Relaxed surfaces of Ba3Ru2O7 (I4/mmm)

Miller indices refer to the conventional cell with roughly a = 4.1 Å, c = 21.5 Å. A slab's termination, or an adsorbate's site, needn't be the most stable one. Unless it was free, the lattice is the bulk crystal's, which may come from another functional.

A (001) slab (3 Ba, 7 O and 2 Ru atoms, net moment 4.2 μB), relaxed in RPBE:
12
Lattice="4.101 0 0 0 4.101 0 0 0 23.9434" pbc="T T F"
O 0 0 7.915
Ba 2.05 2.05 8.051
Ru 0 0 9.909
O 2.05 0 9.9
O 0 2.05 9.9
O 0 0 11.972
Ba 2.05 2.05 11.972
Ru 0 0 14.035
O 2.05 0 14.044
O 0 2.05 14.044
Ba 2.05 2.05 15.892
O 0 0 16.028

A (001) slab with O added as an adsorbate (6 Ba, 15 O and 4 Ru atoms, net moment 8.2 μB), relaxed in RPBE with the first 14 atoms held:
25
Lattice="4.101 4.101 0 -4.101 4.101 0 0 0 23.9434" pbc="T T F"
O 0 0 6.665
O 0 4.101 6.665
Ba -2.05 2.05 6.801
Ba 2.05 2.05 6.801
O 0 2.05 8.65
O -2.05 4.101 8.65
O 2.05 4.101 8.65
O 0 6.151 8.65
Ru 0 0 8.659
Ru 0 4.101 8.659
O 0 0 10.722
Ba -2.05 2.05 10.722
Ba 2.05 2.05 10.722
O 0 4.101 10.722
O 0 6.142 12.726
Ru 0 8.192 12.732
O -2.053 4.102 12.793
Ru 0 4.114 12.795
O 2.053 4.102 12.793
O 0 2.044 12.875
O 0 4.157 14.74
Ba -2.015 2.02 14.75
Ba 2.015 2.02 14.75
O 0 7.898 14.808
O 0 0.728 15.885

A (001) slab with O added as an adsorbate (6 Ba, 15 O and 4 Ru atoms, net moment 8.2 μB), relaxed in RPBE with the first 14 atoms held:
25
Lattice="4.101 4.101 0 -4.101 4.101 0 0 0 23.9434" pbc="T T F"
O 0 0 6.665
O 0 4.101 6.665
Ba -2.05 2.05 6.801
Ba 2.05 2.05 6.801
O 0 2.05 8.65
O -2.05 4.101 8.65
O 2.05 4.101 8.65
O 0 6.151 8.65
Ru 0 0 8.659
Ru 0 4.101 8.659
O 0 0 10.722
Ba -2.05 2.05 10.722
Ba 2.05 2.05 10.722
O 0 4.101 10.722
O 2.044 4.112 12.71
Ru 4.1 4.1 12.734
O 0.011 6.145 12.71
Ru 0.021 4.122 12.799
O -0.023 2.042 12.892
O -2.059 4.078 12.892
Ba 2.036 2.036 14.728
O 0.065 4.166 14.744
Ba -2.021 2.08 14.789
O 3.866 3.866 14.792
O 0.433 0.433 15.929

A (001) slab with CO added as an adsorbate (6 Ba, 1 C, 15 O and 4 Ru atoms, net moment 8.3 μB), relaxed in RPBE with the first 14 atoms held:
26
Lattice="4.101 4.101 0 -4.101 4.101 0 0 0 23.9434" pbc="T T F"
O 0 0 6.665
O 0 4.101 6.665
Ba -2.05 2.05 6.801
Ba 2.05 2.05 6.801
O 0 2.05 8.65
O -2.05 4.101 8.65
O 2.05 4.101 8.65
O 0 6.151 8.65
Ru 0 0 8.659
Ru 0 4.101 8.659
O 0 0 10.722
Ba -2.05 2.05 10.722
Ba 2.05 2.05 10.722
O 0 4.101 10.722
Ru -0.001 0 12.785
O 0.013 2.051 12.791
O -2.051 4.093 12.793
Ru 0 4.101 12.785
O 2.05 4.109 12.791
O -0.014 6.152 12.792
Ba 2.049 2.051 14.653
Ba 2.05 6.151 14.675
O 0 4.101 14.767
O 4.099 4.102 14.767
C -2.101 2.151 18.291
O -2.128 2.211 19.434

A (001) slab with CO added as an adsorbate (6 Ba, 1 C, 15 O and 4 Ru atoms, net moment 8.1 μB), relaxed in RPBE with the first 14 atoms held:
26
Lattice="4.101 4.101 0 -4.101 4.101 0 0 0 23.9434" pbc="T T F"
O 0 0 6.665
O 0 4.101 6.665
Ba -2.05 2.05 6.801
Ba 2.05 2.05 6.801
O 0 2.05 8.65
O -2.05 4.101 8.65
O 2.05 4.101 8.65
O 0 6.151 8.65
Ru 0 0 8.659
Ru 0 4.101 8.659
O 0 0 10.722
Ba -2.05 2.05 10.722
Ba 2.05 2.05 10.722
O 0 4.101 10.722
Ru -0.001 0.001 12.788
O -0.144 2.051 12.797
O 2.051 3.952 12.792
Ru 0.001 4.102 12.788
O -2.05 4.25 12.798
O 0.144 6.152 12.795
Ba -2.051 2.052 14.693
Ba 2.05 2.052 14.671
O 0.005 4.104 14.773
O 4.097 4.102 14.773
C -1.914 2.665 18.216
O -1.82 3.042 19.293

A (001) slab with Cl added as an adsorbate (6 Ba, 1 Cl, 14 O and 4 Ru atoms, net moment 8.5 μB), relaxed in RPBE with the first 14 atoms held:
25
Lattice="4.101 4.101 0 -4.101 4.101 0 0 0 23.9434" pbc="T T F"
O 0 0 6.665
O 0 4.101 6.665
Ba -2.05 2.05 6.801
Ba 2.05 2.05 6.801
O 0 2.05 8.65
O -2.05 4.101 8.65
O 2.05 4.101 8.65
O 0 6.151 8.65
Ru 0 0 8.659
Ru 0 4.101 8.659
O 0 0 10.722
Ba -2.05 2.05 10.722
Ba 2.05 2.05 10.722
O 0 4.101 10.722
O -2.05 4.283 12.643
O -0.199 2.039 12.781
Ru -4.067 4.084 12.802
Ru -0.034 4.084 12.802
O 0.199 6.14 12.781
O 2.05 3.898 12.877
O -3.957 4.088 14.692
O -0.144 4.088 14.692
Ba 2.05 2.089 14.961
Ba 2.05 6.034 14.958
Cl 2.05 4.066 17.258
